Relaxed crystal structures

CuHgSI (Pna21), relaxed in PBE:
{"group": "Pna2_1", "cell": {"a": 7.222, "b": 8.56, "c": 7.084}, "sites": [["Cu", "4a", 0.0855, 0.147, 0], ["Hg", "4a", 0.0376, 0.5542, 0.105], ["S", "4a", 0.1091, 0.6556, 0.4207], ["I", "4a", 0.0803, 0.1187, 0.3848]]}

Cu3SiS4 (Pmn21), relaxed in PBE:
{"group": "Pmn2_1", "cell": {"a": 7.301, "b": 6.369, "c": 6.145}, "sites": [["Cu", "4b", 0.249, 0.3285, 0.008], ["Cu", "2a", 0, 0.1529, 0.5072], ["Si", "2a", 0, 0.8286, 0], ["S", "2a", 0, 0.8252, 0.3537], ["S", "2a", 0, 0.149, 0.8787], ["S", "4b", 0.2574, 0.3302, 0.381]]}

SrCu2GeS4 (Ama2), relaxed in PBE:
{"group": "Ama2", "cell": {"a": 10.335, "b": 10.482, "c": 6.291}, "sites": [["Sr", "4a", 0, 0, 0], ["Ge", "4b", 0.25, 0.3539, 0.0868], ["Cu", "8c", 0.1241, 0.212, 0.5844], ["S", "4b", 0.25, 0.0502, 0.7377], ["S", "4b", 0.25, 0.8839, 0.2328], ["S", "8c", 0.0781, 0.2508, 0.2308]]}

Cu3TiS3I (R3m), relaxed in PBE:
{"group": "R3m", "cell": {"a": 8.228, "c": 9.317}, "sites": [["Ti", "3a", 0, 0, 0], ["I", "3a", 0, 0, 0.2837], ["Cu", "9b", 0.8189, 0.1811, 0.1515], ["S", "9b", 0.8507, 0.1493, 0.9118]]}

Cu4TiS4 (Cm), relaxed in PBE:
{"group": "Cm", "cell": {"a": 7.99, "b": 7.762, "c": 5.56, "beta": 90.66}, "sites": [["Ti", "2a", 0, 0, 0], ["Cu", "4b", 0.2606, 0.2424, 0.0088], ["Cu", "2a", 0.0094, 0, 0.4988], ["Cu", "2a", 0.5983, 0, 0.8636], ["S", "2a", 0.2343, 0, 0.24], ["S", "2a", 0.7667, 0, 0.2391], ["S", "4b", -0.004, 0.2408, 0.7577]]}

Cu4TiS4 (Cmc21), relaxed in PBE:
{"group": "Cmc2_1", "cell": {"a": 7.612, "b": 7.927, "c": 10.954}, "sites": [["Ti", "4a", 0, 0.9838, 0], ["Cu", "4a", 0, 0.6539, 0.3198], ["Cu", "4a", 0, 0.9917, 0.2519], ["Cu", "8b", 0.2467, 0.2347, 0.9977], ["S", "4a", 0, 0.2193, 0.1194], ["S", "4a", 0, 0.7485, 0.1216], ["S", "8b", 0.2516, 0.5137, 0.3783]]}
